Relaxed point defects in HfAl4C4 (P-3m1)

Each is one defect in a periodic cell, named by the atoms that it adds and removes. Nearby atoms may have rearranged, and its site needn't be the most stable one. Unless it was free, the lattice is the bulk crystal's, which may come from another functional.

Hf in place of one C atom (Al36C35Hf10, charge +2), loosely relaxed in r2SCAN:
81
Lattice="9.9944 0 0 4.9972 8.6554 0 0 0 10.9372" pbc="T T T"
Hf 3.365 0.018 0.043
Hf 6.685 0.039 0.008
Hf 5.042 2.929 0.014
Hf 8.367 2.94 0.029
Hf 3.397 5.765 0.016
Hf 0.068 0.019 0.082
Hf 1.726 2.891 0.154
C 6.688 1.955 1.399
C 5.034 4.817 1.382
C 8.351 4.818 1.375
C 11.69 4.83 1.388
C 6.699 7.7 1.383
C 3.38 1.952 1.457
C 9.989 7.719 1.539
C 13.392 7.714 1.51
C 10.031 1.956 1.599
Al 8.296 1.03 2.226
Al 5.155 6.671 2.241
Al 8.235 6.662 2.231
Al 11.706 6.712 2.165
Al 1.795 0.921 2.306
Al 5.057 1.08 2.263
Al 3.375 3.9 2.33
Al 6.697 3.894 2.272
Al 10.039 3.992 2.292
Al 9.917 7.66 3.845
Al 13.46 7.653 3.935
Al 10.082 1.992 4.027
C 11.692 6.862 4.116
C 6.703 3.892 4.221
C 5.072 6.73 4.194
C 8.321 6.729 4.192
C 5.095 0.921 4.278
C 1.726 0.991 4.264
C 8.362 0.967 4.262
C 3.36 3.905 4.268
C 10.071 3.915 4.273
Al 6.684 2.027 4.496
Al 3.396 1.978 4.552
Al 5.038 4.824 4.558
Al 8.359 4.824 4.568
Al 6.692 7.709 4.567
Al 11.732 4.963 4.663
Al 11.611 8.244 5.532
Al 1.727 1.003 6.345
Al 4.957 6.77 6.32
Al 8.45 6.799 6.317
Al 3.393 3.882 6.407
Al 6.694 3.892 6.395
Al 10.059 3.873 6.353
Al 4.896 1.014 6.517
Hf 8.654 1.1 6.476
C 6.702 1.862 6.705
C 8.39 4.812 6.708
C 5.036 4.85 6.724
C 6.653 7.741 6.7
C 3.303 1.985 6.783
C 11.701 4.744 6.814
C 10.122 7.738 6.83
C 13.224 7.728 6.798
Al 11.657 6.583 7.275
Al 6.698 1.948 8.708
Al 3.352 1.959 8.737
Al 5.043 4.84 8.663
Al 8.386 4.83 8.656
Al 6.69 7.728 8.663
Al 10.137 1.985 8.831
Al 11.719 4.593 8.772
Al 9.945 7.794 8.773
Al 13.442 7.759 8.783
C 8.429 1.023 9.515
C 6.725 3.867 9.539
C 11.718 6.731 9.45
C 1.727 0.986 9.617
C 5.055 1.015 9.595
C 3.406 3.851 9.623
C 10.042 3.86 9.613
C 5.057 6.771 9.577
C 8.365 6.766 9.574
Hf 6.708 5.781 10.88
Hf 10.03 5.781 10.916

Hf in place of one C atom (Al36C35Hf10, charge +4), loosely relaxed in r2SCAN:
81
Lattice="9.9944 0 0 4.9972 8.6554 0 0 0 10.9372" pbc="T T T"
Hf 6.718 0.02 0.007
Hf 6.695 5.779 0.047
C 3.321 1.967 1.304
C 5.027 4.826 1.332
C 11.689 4.785 1.29
C 8.362 4.886 1.28
C 6.747 7.689 1.279
C 10.055 7.732 1.335
C 6.772 1.896 1.408
C 13.375 7.763 1.364
Al 1.787 0.879 2.228
Al 4.85 1.084 2.168
Hf 8.773 1.204 2.205
Al 9.981 3.988 2.241
Al 11.688 6.548 2.173
Al 3.368 3.858 2.274
Al 6.715 3.859 2.287
Al 5.047 6.77 2.283
Al 8.376 6.767 2.268
Al 6.714 0.041 3.362
C 5.118 0.936 4.119
C 11.696 6.86 4.117
C 8.277 0.935 4.235
C 1.68 0.967 4.158
C 3.365 3.872 4.199
C 6.697 3.914 4.212
C 10.007 3.878 4.175
C 5.066 6.733 4.207
C 8.338 6.744 4.199
Al 3.367 1.94 4.532
Al 5.031 4.832 4.542
Al 11.692 4.844 4.543
Al 10.061 1.974 4.645
Al 8.342 4.843 4.559
Al 6.691 7.696 4.562
Al 6.669 2.099 4.696
Al 9.918 7.65 4.672
Al 13.475 7.615 4.695
Al 3.363 3.866 6.349
Al 1.7 0.966 6.398
Al 6.689 3.92 6.44
Al 10.014 3.886 6.399
Al 5.071 6.722 6.446
Al 8.334 6.741 6.426
Al 5.032 0.978 6.471
Al 8.341 0.97 6.461
Al 11.691 6.762 6.489
C 3.362 1.933 6.663
C 10.018 1.943 6.683
C 6.682 1.966 6.717
C 5.011 4.818 6.723
C 8.36 4.833 6.713
C 11.684 4.838 6.673
C 6.696 7.717 6.703
C 10.018 7.71 6.702
C 13.373 7.694 6.716
Al 3.37 1.929 8.604
Al 6.695 1.929 8.64
Al 10.031 1.931 8.625
Al 5.02 4.834 8.634
Al 11.705 4.846 8.611
Al 8.371 4.88 8.617
Al 6.729 7.683 8.611
Al 10.043 7.72 8.635
Al 13.362 7.714 8.642
C 5.042 0.986 9.546
C 5.032 6.744 9.542
C 8.386 6.759 9.53
C 11.713 6.751 9.547
C 1.702 0.971 9.557
C 8.38 0.987 9.553
C 3.353 3.835 9.574
C 6.686 3.848 9.578
C 10.031 3.855 9.57
Hf 8.324 3.019 10.77
Hf 5.111 8.561 10.784
Hf 5.029 2.936 10.853
Hf 1.76 2.957 10.856
Hf 3.406 5.793 10.913
Hf 10.011 5.821 10.881
Hf 8.368 8.642 10.864

Hf in place of one C atom (Al36C35Hf10, charge +6), loosely relaxed in r2SCAN:
81
Lattice="9.9944 0 0 4.9972 8.6554 0 0 0 10.9372" pbc="T T T"
Hf 6.632 0.028 0.018
Hf 4.964 2.931 0.032
Hf 8.247 2.931 0.012
Hf 6.606 5.768 0.049
Hf 9.949 5.786 0.025
Hf 13.285 5.796 0.028
Hf 9.925 0.013 0.071
Hf 11.607 2.941 0.062
C 9.955 7.719 1.349
C 3.3 1.939 1.352
C 6.614 1.94 1.355
C 4.956 4.839 1.353
C 8.288 4.849 1.351
C 11.622 4.845 1.361
C 6.629 7.718 1.352
C 13.283 7.721 1.364
C 9.968 1.941 1.505
Al 1.717 0.932 2.217
Al 8.212 0.934 2.266
Al 4.959 0.977 2.253
Al 3.298 3.869 2.306
Al 6.601 3.877 2.284
Al 9.959 3.964 2.267
Al 4.959 6.748 2.308
Al 8.293 6.762 2.256
Al 11.626 6.757 2.301
Al 9.927 1.963 3.92
C 1.62 0.989 4.21
C 4.998 0.978 4.2
C 8.312 0.977 4.225
C 3.307 3.849 4.241
C 6.612 3.878 4.193
C 9.973 3.861 4.226
C 8.317 6.725 4.199
C 11.637 6.749 4.249
C 4.989 6.754 4.243
Al 3.336 1.937 4.436
Al 6.662 1.989 4.449
Al 6.653 7.682 4.439
Al 9.97 7.708 4.42
Al 4.964 4.826 4.535
Al 8.269 4.775 4.453
Al 11.647 4.819 4.544
Al 13.314 7.699 4.546
Al 5.124 1.024 6.219
Al 8.341 6.585 6.219
Al 8.243 0.995 6.308
Hf 1.31 1.159 6.324
Al 3.324 3.861 6.348
Al 6.618 3.87 6.35
Al 9.918 3.907 6.304
Al 11.624 6.756 6.349
Al 4.983 6.729 6.352
C 6.674 1.98 6.718
C 4.967 4.821 6.73
C 8.281 4.764 6.715
C 11.618 4.766 6.726
C 13.342 7.741 6.726
C 3.304 1.831 6.771
C 9.896 7.747 6.778
C 6.729 7.758 6.774
Al 8.343 8.64 7.552
Al 6.615 1.954 8.648
Al 8.274 4.832 8.648
Al 9.856 1.996 8.743
Al 3.278 2.154 8.743
Al 4.957 4.833 8.661
Al 11.619 4.81 8.669
Al 6.441 7.617 8.749
Al 10.162 7.588 8.727
Al 13.307 7.721 8.67
C 1.586 0.999 9.488
C 4.93 0.967 9.542
C 8.286 6.778 9.534
C 8.271 0.989 9.63
C 3.28 3.901 9.638
C 6.61 3.864 9.629
C 9.937 3.866 9.63
C 4.918 6.74 9.63
C 11.666 6.722 9.617
Hf 3.322 0.009 10.85

Hf in place of one C atom (Al36C35Hf10, charge +5, atomic moments summing to 0.6 μB), loosely relaxed in r2SCAN:
81
Lattice="9.9944 0 0 4.9972 8.6554 0 0 0 10.9372" pbc="T T T"
Hf 6.714 0.026 0.008
Hf 6.706 5.79 0.052
C 3.332 1.966 1.297
C 5.029 4.825 1.312
C 11.693 4.79 1.287
C 8.37 4.861 1.275
C 6.734 7.698 1.278
C 10.05 7.728 1.326
C 6.779 1.902 1.406
C 13.37 7.777 1.383
Al 1.83 0.891 2.243
Al 4.858 1.082 2.175
Hf 8.796 1.203 2.207
Al 11.689 6.552 2.179
Al 3.362 3.862 2.275
Al 6.716 3.86 2.293
Al 10.012 4.013 2.253
Al 5.046 6.768 2.29
Al 8.383 6.764 2.279
Al 6.706 0.034 3.363
C 5.114 0.936 4.122
C 11.691 6.856 4.122
C 8.274 0.932 4.223
C 1.678 0.965 4.158
C 3.365 3.874 4.198
C 6.694 3.913 4.214
C 10.003 3.874 4.17
C 5.065 6.731 4.211
C 8.337 6.741 4.202
Al 3.367 1.943 4.539
Al 5.03 4.83 4.548
Al 11.691 4.842 4.548
Al 8.337 4.841 4.565
Al 6.691 7.692 4.564
Al 10.059 1.972 4.651
Al 6.662 2.099 4.698
Al 9.915 7.649 4.674
Al 13.47 7.604 4.699
Al 3.359 3.867 6.349
Al 1.698 0.965 6.398
Al 6.687 3.919 6.443
Al 10.011 3.884 6.403
Al 5.07 6.722 6.443
Al 8.332 6.738 6.425
Al 5.03 0.976 6.466
Al 8.335 0.966 6.455
Al 11.686 6.759 6.48
C 3.361 1.933 6.66
C 10.013 1.94 6.675
C 6.68 1.965 6.714
C 5.008 4.817 6.728
C 8.358 4.831 6.713
C 11.681 4.836 6.669
C 6.695 7.716 6.705
C 10.014 7.708 6.701
C 13.37 7.69 6.714
Al 3.379 1.933 8.595
Al 6.689 1.928 8.635
Al 10.022 1.936 8.613
Al 5.025 4.83 8.634
Al 11.702 4.847 8.601
Al 8.37 4.877 8.616
Al 6.738 7.689 8.609
Al 10.042 7.722 8.631
Al 13.352 7.705 8.635
C 8.382 6.761 9.542
C 1.696 0.984 9.555
C 5.039 0.99 9.553
C 8.384 0.983 9.562
C 3.35 3.847 9.585
C 6.69 3.852 9.579
C 10.03 3.851 9.563
C 5.029 6.746 9.564
C 11.709 6.752 9.553
Hf 1.763 2.95 10.828
Hf 8.317 3.02 10.767
Hf 5.117 8.573 10.763
Hf 5.031 2.932 10.872
Hf 3.4 5.778 10.899
Hf 10.017 5.812 10.869
Hf 8.372 8.653 10.857

Hf in place of one Al atom (Al35C36Hf10, charge +1), loosely relaxed in r2SCAN:
81
Lattice="9.9944 0 0 4.9972 8.6554 0 0 0 10.9372" pbc="T T T"
Hf 4.998 2.885 0.007
Hf 8.32 2.891 0
Hf 3.331 5.768 0.005
Hf 6.662 5.768 0.007
Hf 4.998 8.639 0.002
C 3.342 1.925 1.334
C 6.661 1.927 1.334
C 5.002 4.811 1.345
C 8.33 4.816 1.334
C 11.668 4.817 1.335
C 6.672 7.693 1.333
C 9.999 7.697 1.333
C 13.326 7.694 1.332
C 9.998 1.925 1.423
Al 1.721 0.933 2.262
Al 8.273 0.931 2.26
Al 4.997 0.957 2.296
Al 3.332 3.848 2.296
Al 6.663 3.846 2.297
Al 9.997 3.909 2.263
Al 4.997 6.731 2.296
Al 8.333 6.734 2.297
Al 11.655 6.734 2.295
C 1.788 0.892 4.188
C 8.21 0.891 4.186
C 4.998 0.956 4.219
C 3.338 3.849 4.222
C 6.668 3.848 4.222
C 9.998 3.985 4.187
C 5.002 6.734 4.221
C 8.336 6.734 4.22
C 11.657 6.734 4.219
Hf 9.992 1.919 4.46
Al 3.371 1.933 4.562
Al 6.622 1.932 4.564
Al 5 4.808 4.56
Al 8.305 4.839 4.561
Al 11.689 4.835 4.562
Al 6.679 7.654 4.561
Al 9.994 7.692 4.557
Al 13.315 7.65 4.563
Al 1.72 0.929 6.411
Al 8.271 0.928 6.415
Al 4.996 0.952 6.392
Al 3.337 3.848 6.391
Al 6.66 3.849 6.39
Al 9.994 3.908 6.411
Al 4.998 6.727 6.391
Al 8.336 6.735 6.388
Al 11.652 6.734 6.39
C 3.339 1.927 6.726
C 6.648 1.927 6.726
C 9.989 1.921 6.661
C 4.996 4.806 6.724
C 8.317 4.813 6.724
C 11.668 4.812 6.725
C 6.661 7.679 6.724
C 9.991 7.691 6.721
C 13.323 7.676 6.725
Al 3.339 1.929 8.649
Al 6.656 1.929 8.649
Al 9.993 1.92 8.648
Al 4.999 4.807 8.649
Al 8.319 4.81 8.649
Al 11.67 4.808 8.649
Al 6.662 7.684 8.649
Al 9.995 7.693 8.64
Al 13.329 7.683 8.649
C 1.655 0.963 9.582
C 4.994 0.959 9.592
C 8.33 0.962 9.581
C 3.326 3.842 9.601
C 6.66 3.842 9.599
C 9.991 3.832 9.583
C 4.994 6.729 9.6
C 8.326 6.727 9.592
C 11.656 6.726 9.593
Hf 1.676 2.89 10.932
Hf 9.994 5.781 10.923
Hf 8.337 8.651 10.928
Hf 11.652 8.65 10.927

Al in place of one Hf atom (Al77C76Hf18, charge -1), loosely relaxed in r2SCAN:
171
Lattice="-3.3315 -5.7703 10.9372 -8.3287 -2.8851 -10.9372 1.6657 -14.4257 0" pbc="T T T"
C -6.662 -15.408 -9.593
C -6.663 -9.612 -9.59
C -8.327 -6.717 -9.597
Al -5.037 -16.372 -8.652
Al -8.327 -4.761 -8.653
Al -6.663 -13.469 -8.642
Al -6.663 -7.682 -8.646
C -5 -16.35 -6.719
C -6.664 -13.464 -6.718
C -8.33 -10.577 -6.72
C -4.999 -10.578 -6.717
C -6.664 -7.691 -6.72
C -8.329 -4.805 -6.72
C -4.997 -4.807 -6.718
Al -6.662 -15.388 -6.381
Al -3.334 -15.391 -6.386
Al -8.329 -12.5 -6.382
Al -4.998 -12.502 -6.382
Al -6.665 -9.615 -6.383
Al -8.329 -6.726 -6.388
Al -4.996 -6.73 -6.383
Al -6.663 -3.846 -6.38
Al -8.328 -16.351 -4.555
Al -4.996 -16.349 -4.555
Al -6.664 -13.464 -4.552
Al -3.332 -13.466 -4.553
Al -8.334 -10.575 -4.55
Al -4.999 -10.578 -4.553
Al -9.994 -7.693 -4.556
Al -6.665 -7.692 -4.555
Al -3.331 -7.693 -4.554
Al -8.329 -4.808 -4.555
Al -4.996 -4.807 -4.552
C -8.329 -18.274 -4.214
C -6.662 -15.387 -4.214
C -3.33 -15.388 -4.216
C -8.329 -12.5 -4.217
C -4.997 -12.502 -4.217
C -9.997 -9.614 -4.217
C -6.665 -9.616 -4.218
C -3.332 -9.617 -4.216
C -8.33 -6.732 -4.217
C -4.997 -6.732 -4.217
C -6.662 -3.847 -4.215
C -3.329 -3.845 -4.217
Al -8.328 -18.281 -2.29
Al -4.998 -18.272 -2.291
Al -9.993 -15.389 -2.292
Al -6.663 -15.388 -2.29
Al -3.325 -15.382 -2.29
Al -8.337 -12.499 -2.291
Al -4.999 -12.504 -2.291
Al -1.661 -12.506 -2.293
Al -10.037 -9.595 -2.284
Al -6.672 -9.612 -2.292
Al -3.333 -9.616 -2.291
Al -8.335 -6.736 -2.293
Al -4.997 -6.734 -2.292
Al -1.665 -6.733 -2.293
Al -3.324 -3.842 -2.292
C -6.668 -19.239 -1.343
C -8.331 -16.353 -1.343
C -4.996 -16.35 -1.342
C -1.659 -16.344 -1.343
C -9.997 -13.463 -1.345
C -6.667 -13.463 -1.344
C -3.329 -13.466 -1.343
C 0.017 -13.474 -1.343
C -8.339 -10.575 -1.344
C -5.001 -10.581 -1.347
C -1.666 -10.583 -1.346
C -10.017 -7.707 -1.341
C -6.668 -7.695 -1.345
C -3.333 -7.694 -1.347
C -4.998 -4.809 -1.347
C -1.665 -4.807 -1.346
Al -9.991 -23.076 0.003
Hf -8.349 -20.229 0.003
Hf -9.998 -17.316 0.003
Hf -6.67 -17.316 0.003
Hf -3.323 -17.31 0.002
Hf -8.33 -14.416 0.002
Hf -4.988 -14.427 0.004
Hf -1.623 -14.429 0
Hf 0.02 -11.575 0.001
Hf -10.011 -11.504 -0.001
Hf -6.668 -11.536 0.002
Hf -3.326 -11.543 0
Hf -8.369 -8.656 0.002
Hf -5.006 -8.656 -0.001
Hf -1.661 -8.664 0
Hf -6.67 -5.772 0
Hf -3.326 -5.762 -0.001
Hf 0.002 -5.765 -0.002
Hf -1.649 -2.849 -0.001
C -8.33 -18.273 1.348
C -4.996 -18.272 1.348
C -6.661 -15.386 1.35
C -3.327 -15.386 1.347
C 0.022 -15.374 1.344
C -8.327 -12.498 1.349
C -4.992 -12.5 1.347
C -1.653 -12.508 1.344
C -10.012 -9.606 1.345
C -6.665 -9.616 1.347
C -3.325 -9.617 1.345
C 0.004 -9.618 1.348
C -8.337 -6.737 1.345
C -4.999 -6.734 1.344
C -1.665 -6.726 1.344
C -3.327 -3.842 1.347
Al -6.67 -19.238 2.292
Al -8.329 -16.347 2.295
Al -4.997 -16.348 2.295
Al -1.659 -16.344 2.295
Al -6.66 -13.465 2.294
Al -3.322 -13.469 2.292
Al 0.042 -13.487 2.286
Al -8.334 -10.575 2.294
Al -4.993 -10.577 2.292
Al -1.655 -10.584 2.292
Al -6.67 -7.699 2.292
Al -3.331 -7.692 2.293
Al -0.002 -7.69 2.293
Al -4.996 -4.811 2.292
Al -1.664 -4.797 2.291
C -6.665 -19.236 4.218
C -3.332 -19.234 4.216
C -4.997 -16.35 4.22
C -1.665 -16.349 4.218
C -6.662 -13.464 4.219
C -3.329 -13.465 4.218
C 0.003 -13.467 4.218
C -4.997 -10.579 4.218
C -1.664 -10.581 4.217
C -6.664 -7.693 4.217
C -3.331 -7.693 4.217
C -1.665 -4.806 4.215
Al -4.998 -18.274 4.554
Al -6.663 -15.388 4.557
Al -3.329 -15.389 4.556
Al 0 -15.388 4.557
Al -4.994 -12.503 4.555
Al -1.66 -12.506 4.551
Al -6.662 -9.615 4.555
Al -3.329 -9.617 4.553
Al -4.998 -6.732 4.557
Al -1.666 -6.729 4.556
Al -3.331 -3.846 4.556
Al -3.331 -19.235 6.382
Al -4.997 -16.35 6.385
Al -1.665 -16.354 6.389
Al -3.329 -13.465 6.384
Al -4.996 -10.579 6.383
Al -1.665 -10.581 6.383
Al -6.659 -7.69 6.388
Al -3.331 -7.693 6.382
C -4.997 -18.274 6.72
C -1.665 -18.275 6.721
C -3.33 -15.389 6.72
C -4.995 -12.503 6.719
C -1.664 -12.503 6.721
C -3.33 -9.617 6.718
C -4.994 -6.731 6.721
Al -3.332 -15.398 8.646
Al -3.33 -9.613 8.643
Al -1.667 -18.319 8.654
Al -4.955 -6.708 8.654
C -1.666 -16.36 9.595
C -3.331 -13.469 9.59
C -3.332 -7.676 9.595
